Relaxed structures from a DFT study of Mn on Ti's site in TiN (Fm-3m)

They can include metastable forms and reference structures, such as a clean host or a free molecule. Learned potentials proposed many of the starting structures, and made any amorphous part.

A periodic cell (MnN64Ti63, net moment 2.5 μB), relaxed in PBEsol:
128
Lattice="0 8.4076 8.4076 8.4076 0 8.4076 8.4076 8.4076 0" pbc="T T T"
N 2.099 2.103 2.101
N 4.202 4.205 2.1
Ti 6.315 4.206 2.107
N 6.304 6.307 2.101
Ti 6.328 8.408 2.099
N 8.406 8.409 2.113
Ti 10.483 8.408 2.099
N 4.202 2.103 4.203
Ti 6.296 2.094 4.203
Ti 0 4.205 4.204
N 2.099 4.205 4.203
Ti 4.199 4.205 4.203
N 6.304 4.205 4.203
Ti 8.407 4.205 4.204
N 4.202 6.308 4.203
Ti 6.297 6.316 4.203
N 8.405 6.309 4.199
Ti 10.514 6.316 4.203
N 6.305 8.409 4.198
Ti 8.408 8.409 4.239
N 10.506 8.409 4.198
Ti 12.607 8.41 4.204
N 8.405 10.509 4.199
Ti 10.514 10.502 4.203
N 6.304 2.103 6.305
Ti 8.404 2.1 6.329
N 4.202 4.205 6.306
Ti 6.315 4.206 6.299
N 8.405 4.2 6.307
Ti 10.496 4.206 6.299
N 2.099 6.307 6.305
Ti 4.204 6.303 6.316
N 6.304 6.307 6.305
Ti 8.404 6.295 6.311
N 10.508 6.307 6.305
Ti 12.611 6.303 6.316
N 4.197 8.409 6.307
Ti 6.31 8.408 6.292
N 8.406 8.409 6.313
Ti 10.501 8.409 6.291
N 12.614 8.409 6.308
Ti 4.204 10.515 6.316
N 6.303 10.511 6.305
Ti 8.404 10.523 6.311
N 10.507 10.511 6.305
Ti 12.611 10.515 6.316
Ti 6.315 12.613 6.299
N 8.405 12.618 6.307
Ti 10.496 12.613 6.299
Ti 8.404 14.719 6.328
Mn 8.404 0.006 8.407
N 8.406 2.114 8.407
N 6.306 4.201 8.407
Ti 8.408 4.24 8.407
N 10.505 4.201 8.407
Ti 12.607 4.205 8.407
Ti 2.098 6.329 8.407
N 4.196 6.309 8.407
Ti 6.289 6.311 8.407
N 8.406 6.314 8.407
Ti 10.522 6.311 8.408
N 12.615 6.309 8.407
Ti 14.713 6.329 8.408
N 2.111 8.409 8.407
Ti 4.236 8.41 8.407
N 6.311 8.409 8.407
Ti 8.407 8.41 8.406
N 10.501 8.409 8.407
Ti 12.573 8.41 8.407
N 14.7 8.409 8.407
Ti 2.098 10.489 8.407
N 4.196 10.509 8.407
Ti 6.29 10.507 8.408
N 8.406 10.504 8.407
Ti 10.521 10.508 8.407
N 12.614 10.509 8.407
Ti 14.713 10.49 8.408
N 6.306 12.617 8.407
Ti 8.407 12.577 8.406
N 10.505 12.618 8.407
Ti 12.607 12.612 8.407
N 8.406 14.704 8.407
Ti 8.404 2.1 10.485
Ti 6.315 4.206 10.515
N 8.405 4.2 10.507
Ti 10.496 4.206 10.515
Ti 4.204 6.303 10.498
N 6.304 6.307 10.509
Ti 8.404 6.295 10.504
N 10.507 6.307 10.509
Ti 12.611 6.303 10.499
N 4.197 8.409 10.507
Ti 6.31 8.408 10.523
N 8.406 8.409 10.502
Ti 10.501 8.408 10.524
N 12.614 8.409 10.507
Ti 4.203 10.515 10.498
N 6.303 10.511 10.509
Ti 8.404 10.523 10.504
N 10.507 10.511 10.509
Ti 12.611 10.516 10.498
N 14.712 10.511 10.509
N 8.405 12.618 10.507
Ti 10.496 12.614 10.515
N 12.609 12.613 10.508
Ti 8.404 14.718 10.486
N 10.507 14.715 10.509
Ti 6.296 6.316 12.61
N 8.405 6.309 12.615
Ti 10.514 6.316 12.61
N 6.305 8.409 12.616
Ti 8.408 8.41 12.576
N 10.505 8.409 12.617
Ti 12.607 8.41 12.611
N 8.405 10.509 12.616
Ti 10.515 10.502 12.611
N 12.609 10.51 12.611
Ti 14.704 10.502 12.61
N 10.507 12.613 12.611
Ti 12.607 12.612 12.611
N 14.712 12.613 12.611
N 12.609 14.716 12.611
Ti 6.328 8.408 14.715
N 8.406 8.409 14.702
Ti 10.483 8.408 14.715
N 10.507 10.511 14.713
N 12.609 12.613 14.714
N 14.712 14.715 14.713

A periodic cell (MnN64Ti63, net moment 0.6 μB), relaxed in PBEsol:
128
Lattice="0 8.4076 8.4076 8.4076 0 8.4076 8.4076 8.4076 0" pbc="T T T"
Mn 0 0 0
Ti 2.086 2.086 0
Ti 4.204 4.204 0
Ti 6.322 6.322 0
Ti 2.086 0 2.086
Ti 0 2.086 2.086
N 2.1 2.1 2.1
N 4.204 4.204 2.101
N 6.307 6.307 2.1
Ti 8.408 6.322 2.086
Ti 6.322 8.408 2.086
N 8.408 8.408 2.079
Ti 4.204 0 4.204
N 4.204 2.101 4.204
Ti 0 4.204 4.204
N 2.101 4.204 4.204
Ti 4.204 4.204 4.204
N 6.307 4.204 4.204
Ti 8.408 4.204 4.204
N 4.204 6.307 4.204
Ti 6.31 6.31 4.202
N 8.408 6.31 4.194
Ti 10.505 6.31 4.202
Ti 4.204 8.408 4.204
N 6.31 8.408 4.194
Ti 8.408 8.408 4.245
N 10.506 8.408 4.194
Ti 6.31 10.505 4.202
N 8.408 10.506 4.194
Ti 10.505 10.505 4.202
Ti 6.322 0 6.322
N 6.307 2.1 6.307
Ti 8.408 2.086 6.322
N 4.204 4.204 6.307
Ti 6.31 4.202 6.31
N 8.408 4.194 6.31
Ti 10.505 4.202 6.31
Ti 0 6.322 6.322
N 2.1 6.307 6.307
Ti 4.202 6.31 6.31
N 6.305 6.305 6.305
Ti 8.408 6.296 6.296
N 10.51 6.305 6.305
Ti 12.613 6.31 6.31
Ti 2.086 8.408 6.322
N 4.194 8.408 6.31
Ti 6.296 8.408 6.296
N 8.408 8.408 6.31
Ti 10.519 8.408 6.296
N 12.621 8.408 6.31
Ti 4.202 10.505 6.31
N 6.305 10.51 6.305
Ti 8.408 10.519 6.296
N 10.51 10.51 6.305
Ti 12.613 10.505 6.31
Ti 6.31 12.613 6.31
N 8.408 12.621 6.31
Ti 10.505 12.613 6.31
Ti 6.322 2.086 8.408
N 8.408 2.079 8.408
Ti 4.204 4.204 8.408
N 6.31 4.194 8.408
Ti 8.408 4.245 8.408
N 10.506 4.194 8.408
Ti 2.086 6.322 8.408
N 4.194 6.31 8.408
Ti 6.296 6.296 8.408
N 8.408 6.31 8.408
Ti 10.519 6.296 8.408
N 12.621 6.31 8.408
N 2.079 8.408 8.408
Ti 4.245 8.408 8.408
N 6.31 8.408 8.408
Ti 8.408 8.408 8.408
N 10.505 8.408 8.408
Ti 12.57 8.408 8.408
N 14.736 8.408 8.408
N 4.194 10.506 8.408
Ti 6.296 10.519 8.408
N 8.408 10.505 8.408
Ti 10.519 10.519 8.408
N 12.621 10.506 8.408
N 6.31 12.621 8.408
Ti 8.408 12.57 8.408
N 10.506 12.621 8.408
N 8.408 14.736 8.408
Ti 6.31 4.202 10.505
N 8.408 4.194 10.506
Ti 10.505 4.202 10.505
Ti 4.202 6.31 10.505
N 6.305 6.305 10.51
Ti 8.408 6.296 10.519
N 10.51 6.305 10.51
Ti 12.613 6.31 10.505
N 4.194 8.408 10.506
Ti 6.296 8.408 10.519
N 8.408 8.408 10.505
Ti 10.519 8.408 10.519
N 12.621 8.408 10.506
Ti 4.202 10.505 10.505
N 6.305 10.51 10.51
Ti 8.408 10.519 10.519
N 10.51 10.51 10.51
Ti 12.613 10.505 10.505
N 14.715 10.508 10.508
Ti 6.31 12.613 10.505
N 8.408 12.621 10.506
Ti 10.505 12.613 10.505
N 12.611 12.611 10.508
N 10.508 14.715 10.508
Ti 6.31 6.31 12.613
N 8.408 6.31 12.621
Ti 10.505 6.31 12.613
N 6.31 8.408 12.621
Ti 8.408 8.408 12.57
N 10.506 8.408 12.621
Ti 6.31 10.505 12.613
N 8.408 10.506 12.621
Ti 10.505 10.505 12.613
N 12.611 10.508 12.611
N 10.508 12.611 12.611
Ti 12.611 12.611 12.611
N 14.715 12.611 12.611
N 12.611 14.715 12.611
N 8.408 8.408 14.736
N 10.508 10.508 14.715
N 12.611 12.611 14.715
N 14.715 14.715 14.715

A periodic cell (MnN64Ti63, net moment 4.2 μB), relaxed in r2SCAN:
128
Lattice="0 8.4638 8.4638 8.4638 0 8.4638 8.4638 8.4638 0" pbc="T T T"
Mn 0 0 0
Ti 2.111 2.111 0
Ti 4.232 4.232 0
Ti 6.353 6.353 0
Ti 2.111 0 2.111
Ti 0 2.111 2.111
N 2.117 2.117 2.117
N 4.232 4.232 2.115
N 6.347 6.347 2.117
Ti 8.464 6.353 2.111
Ti 6.353 8.464 2.111
N 8.464 8.464 2.158
Ti 4.232 0 4.232
N 4.232 2.115 4.232
Ti 0 4.232 4.232
N 2.115 4.232 4.232
Ti 4.232 4.232 4.232
N 6.349 4.232 4.232
Ti 8.464 4.232 4.232
N 4.232 6.349 4.232
N 8.464 6.35 4.231
Ti 6.35 6.35 4.231
Ti 10.577 6.35 4.231
Ti 4.232 8.464 4.232
N 6.35 8.464 4.231
N 10.578 8.464 4.231
Ti 6.35 10.577 4.231
N 8.464 10.578 4.231
Ti 10.577 10.577 4.231
Ti 8.464 8.464 4.264
N 6.347 2.117 6.347
N 4.232 4.232 6.349
N 8.464 4.231 6.35
N 2.117 6.347 6.347
N 6.347 6.347 6.347
Ti 8.464 6.345 6.345
N 10.581 6.347 6.347
N 4.231 8.464 6.35
Ti 6.345 8.464 6.345
Ti 10.583 8.464 6.345
N 12.697 8.464 6.35
N 6.347 10.581 6.347
Ti 8.464 10.583 6.345
N 10.581 10.581 6.347
N 8.464 12.697 6.35
Ti 6.353 0 6.353
Ti 8.464 2.111 6.353
Ti 6.35 4.231 6.35
Ti 10.577 4.231 6.35
Ti 0 6.353 6.353
Ti 4.231 6.35 6.35
Ti 12.697 6.35 6.35
Ti 2.111 8.464 6.353
N 8.464 8.464 6.359
Ti 4.231 10.577 6.35
Ti 12.697 10.577 6.35
Ti 6.35 12.697 6.35
Ti 10.577 12.697 6.35
Ti 6.353 2.111 8.464
N 8.464 2.158 8.464
Ti 4.232 4.232 8.464
N 6.35 4.231 8.464
N 10.578 4.231 8.464
Ti 8.464 4.264 8.464
N 4.231 6.35 8.464
Ti 6.345 6.345 8.464
Ti 10.583 6.345 8.464
N 12.697 6.35 8.464
Ti 2.111 6.353 8.464
N 8.464 6.359 8.464
N 2.158 8.464 8.464
Ti 4.264 8.464 8.464
N 6.359 8.464 8.464
Ti 8.464 8.464 8.464
N 10.568 8.464 8.464
Ti 12.664 8.464 8.464
N 14.77 8.464 8.464
N 4.231 10.578 8.464
Ti 6.345 10.583 8.464
N 8.464 10.568 8.464
Ti 10.583 10.583 8.464
N 12.697 10.578 8.464
N 6.35 12.697 8.464
Ti 8.464 12.664 8.464
N 10.578 12.697 8.464
N 8.464 14.77 8.464
Ti 6.35 4.231 10.577
N 8.464 4.231 10.578
Ti 10.577 4.231 10.577
N 6.347 6.347 10.581
Ti 8.464 6.345 10.583
N 10.581 6.347 10.581
Ti 4.231 6.35 10.577
Ti 12.697 6.35 10.577
N 4.231 8.464 10.578
Ti 6.345 8.464 10.583
N 8.464 8.464 10.568
Ti 10.583 8.464 10.583
N 12.697 8.464 10.578
Ti 4.231 10.577 10.577
N 6.347 10.581 10.581
Ti 8.464 10.583 10.583
N 10.581 10.581 10.581
Ti 12.697 10.577 10.577
N 14.811 10.581 10.581
Ti 6.35 12.697 10.577
N 8.464 12.697 10.578
Ti 10.577 12.697 10.577
N 12.696 12.696 10.579
N 10.581 14.811 10.581
N 8.464 6.35 12.697
Ti 6.35 6.35 12.697
Ti 10.577 6.35 12.697
N 6.35 8.464 12.697
Ti 8.464 8.464 12.664
N 10.578 8.464 12.697
Ti 6.35 10.577 12.697
N 8.464 10.578 12.697
Ti 10.577 10.577 12.697
N 12.696 10.579 12.696
N 10.579 12.696 12.696
Ti 12.696 12.696 12.696
N 14.813 12.696 12.696
N 12.696 14.813 12.696
N 8.464 8.464 14.77
N 10.581 10.581 14.811
N 12.696 12.696 14.813
N 14.811 14.811 14.811

A periodic cell (MnN64Ti63, net moment 3.9 μB), relaxed in RPBE:
128
Lattice="0 8.5473 8.5473 8.5473 0 8.5473 8.5473 8.5473 0" pbc="T T T"
Mn 0 0 0
Ti 2.128 2.128 0
Ti 4.274 4.274 0
Ti 6.419 6.419 0
Ti 2.128 0 2.128
Ti 0 2.128 2.128
N 2.137 2.137 2.137
N 4.274 4.274 2.136
N 6.41 6.41 2.137
Ti 8.547 6.419 2.128
Ti 6.419 8.547 2.128
N 8.547 8.547 2.174
Ti 4.274 0 4.274
N 4.274 2.136 4.274
Ti 0 4.274 4.274
N 2.136 4.274 4.274
Ti 4.274 4.274 4.274
N 6.411 4.274 4.274
Ti 8.547 4.274 4.274
N 4.274 6.411 4.274
Ti 6.413 6.413 4.273
N 8.547 6.412 4.272
Ti 10.682 6.413 4.273
Ti 4.274 8.547 4.274
N 6.412 8.547 4.272
Ti 8.547 8.547 4.308
N 10.682 8.547 4.272
Ti 6.413 10.682 4.273
N 8.547 10.682 4.272
Ti 10.682 10.682 4.273
Ti 6.419 0 6.419
N 6.41 2.137 6.41
Ti 8.547 2.128 6.419
N 4.274 4.274 6.411
Ti 6.413 4.273 6.413
N 8.547 4.272 6.412
Ti 10.682 4.273 6.413
Ti 0 6.419 6.419
N 2.137 6.41 6.41
Ti 4.273 6.413 6.413
N 6.41 6.41 6.41
Ti 8.547 6.408 6.408
N 10.685 6.41 6.41
Ti 12.822 6.413 6.413
Ti 2.128 8.547 6.419
N 4.272 8.547 6.412
Ti 6.408 8.547 6.408
N 8.547 8.547 6.421
Ti 10.687 8.547 6.408
N 12.823 8.547 6.412
Ti 4.273 10.682 6.413
N 6.41 10.685 6.41
Ti 8.547 10.687 6.408
N 10.685 10.685 6.41
Ti 12.822 10.682 6.413
Ti 6.413 12.822 6.413
N 8.547 12.823 6.412
Ti 10.682 12.822 6.413
Ti 6.419 2.128 8.547
N 8.547 2.174 8.547
Ti 4.274 4.274 8.547
N 6.412 4.272 8.547
Ti 8.547 4.308 8.547
N 10.682 4.272 8.547
Ti 2.128 6.419 8.547
N 4.272 6.412 8.547
Ti 6.408 6.408 8.547
N 8.547 6.421 8.547
Ti 10.687 6.408 8.547
N 12.823 6.412 8.547
N 2.174 8.547 8.547
Ti 4.308 8.547 8.547
N 6.421 8.547 8.547
Ti 8.547 8.547 8.547
N 10.674 8.547 8.547
Ti 12.787 8.547 8.547
N 14.92 8.547 8.547
N 4.272 10.682 8.547
Ti 6.408 10.687 8.547
N 8.547 10.674 8.547
Ti 10.687 10.687 8.547
N 12.823 10.682 8.547
N 6.412 12.823 8.547
Ti 8.547 12.787 8.547
N 10.682 12.823 8.547
N 8.547 14.92 8.547
Ti 6.413 4.273 10.682
N 8.547 4.272 10.682
Ti 10.682 4.273 10.682
Ti 4.273 6.413 10.682
N 6.41 6.41 10.685
Ti 8.547 6.408 10.687
N 10.685 6.41 10.685
Ti 12.822 6.413 10.682
N 4.272 8.547 10.682
Ti 6.408 8.547 10.687
N 8.547 8.547 10.674
Ti 10.687 8.547 10.687
N 12.823 8.547 10.682
Ti 4.273 10.682 10.682
N 6.41 10.685 10.685
Ti 8.547 10.687 10.687
N 10.685 10.685 10.685
Ti 12.822 10.682 10.682
N 14.958 10.684 10.684
Ti 6.413 12.822 10.682
N 8.547 12.823 10.682
Ti 10.682 12.822 10.682
N 12.821 12.821 10.683
N 10.684 14.958 10.684
Ti 6.413 6.413 12.822
N 8.547 6.412 12.823
Ti 10.682 6.413 12.822
N 6.412 8.547 12.823
Ti 8.547 8.547 12.787
N 10.682 8.547 12.823
Ti 6.413 10.682 12.822
N 8.547 10.682 12.823
Ti 10.682 10.682 12.822
N 12.821 10.683 12.821
N 10.683 12.821 12.821
Ti 12.821 12.821 12.821
N 14.959 12.821 12.821
N 12.821 14.959 12.821
N 8.547 8.547 14.92
N 10.684 10.684 14.958
N 12.821 12.821 14.959
N 14.958 14.958 14.958

A periodic cell (MnN64Ti63, net moment 3.5 μB), relaxed in PBEsol:
128
Lattice="0 8.4076 8.4076 8.4076 0 8.4076 8.4076 8.4076 0" pbc="T T T"
Mn 0 0 0
Ti 2.092 2.092 0
Ti 4.204 4.204 0
Ti 6.315 6.315 0
Ti 2.092 0 2.092
Ti 0 2.092 2.092
N 2.101 2.101 2.101
N 4.204 4.204 2.101
N 6.306 6.306 2.101
Ti 8.408 6.315 2.092
Ti 6.315 8.408 2.092
N 8.408 8.408 2.116
Ti 4.204 0 4.204
N 4.204 2.101 4.204
Ti 0 4.204 4.204
N 2.101 4.204 4.204
Ti 4.204 4.204 4.204
N 6.307 4.204 4.204
Ti 8.408 4.204 4.204
N 4.204 6.307 4.204
Ti 6.308 6.308 4.203
N 8.408 6.308 4.201
Ti 10.507 6.308 4.203
Ti 4.204 8.408 4.204
N 6.308 8.408 4.201
Ti 8.408 8.408 4.236
N 10.508 8.408 4.201
Ti 6.308 10.507 4.203
N 8.408 10.508 4.201
Ti 10.507 10.507 4.203
Ti 6.315 0 6.315
N 6.306 2.101 6.306
Ti 8.408 2.092 6.315
N 4.204 4.204 6.307
Ti 6.308 4.203 6.308
N 8.408 4.201 6.308
Ti 10.507 4.203 6.308
Ti 0 6.315 6.315
N 2.101 6.306 6.306
Ti 4.203 6.308 6.308
N 6.305 6.305 6.305
Ti 8.408 6.302 6.302
N 10.51 6.305 6.305
Ti 12.612 6.308 6.308
Ti 2.092 8.408 6.315
N 4.201 8.408 6.308
Ti 6.302 8.408 6.302
N 8.408 8.408 6.313
Ti 10.513 8.408 6.302
N 12.614 8.408 6.308
Ti 4.203 10.507 6.308
N 6.305 10.51 6.305
Ti 8.408 10.513 6.302
N 10.51 10.51 6.305
Ti 12.612 10.507 6.308
Ti 6.308 12.612 6.308
N 8.408 12.614 6.308
Ti 10.507 12.612 6.308
Ti 6.315 2.092 8.408
N 8.408 2.116 8.408
Ti 4.204 4.204 8.408
N 6.308 4.201 8.408
Ti 8.408 4.236 8.408
N 10.508 4.201 8.408
Ti 2.092 6.315 8.408
N 4.201 6.308 8.408
Ti 6.302 6.302 8.408
N 8.408 6.313 8.408
Ti 10.513 6.302 8.408
N 12.614 6.308 8.408
N 2.116 8.408 8.408
Ti 4.236 8.408 8.408
N 6.313 8.408 8.408
Ti 8.408 8.408 8.408
N 10.502 8.408 8.408
Ti 12.58 8.408 8.408
N 14.7 8.408 8.408
N 4.201 10.508 8.408
Ti 6.302 10.513 8.408
N 8.408 10.502 8.408
Ti 10.513 10.513 8.408
N 12.614 10.508 8.408
N 6.308 12.614 8.408
Ti 8.408 12.58 8.408
N 10.508 12.614 8.408
N 8.408 14.7 8.408
Ti 6.308 4.203 10.507
N 8.408 4.201 10.508
Ti 10.507 4.203 10.507
Ti 4.203 6.308 10.507
N 6.305 6.305 10.51
Ti 8.408 6.302 10.513
N 10.51 6.305 10.51
Ti 12.612 6.308 10.507
N 4.201 8.408 10.508
Ti 6.302 8.408 10.513
N 8.408 8.408 10.502
Ti 10.513 8.408 10.513
N 12.614 8.408 10.508
Ti 4.203 10.507 10.507
N 6.305 10.51 10.51
Ti 8.408 10.513 10.513
N 10.51 10.51 10.51
Ti 12.612 10.507 10.507
N 14.714 10.509 10.509
Ti 6.308 12.612 10.507
N 8.408 12.614 10.508
Ti 10.507 12.612 10.507
N 12.611 12.611 10.509
N 10.509 14.714 10.509
Ti 6.308 6.308 12.612
N 8.408 6.308 12.614
Ti 10.507 6.308 12.612
N 6.308 8.408 12.614
Ti 8.408 8.408 12.58
N 10.508 8.408 12.614
Ti 6.308 10.507 12.612
N 8.408 10.508 12.614
Ti 10.507 10.507 12.612
N 12.611 10.509 12.611
N 10.509 12.611 12.611
Ti 12.611 12.611 12.611
N 14.714 12.611 12.611
N 12.611 14.714 12.611
N 8.408 8.408 14.7
N 10.509 10.509 14.714
N 12.611 12.611 14.714
N 14.714 14.714 14.714
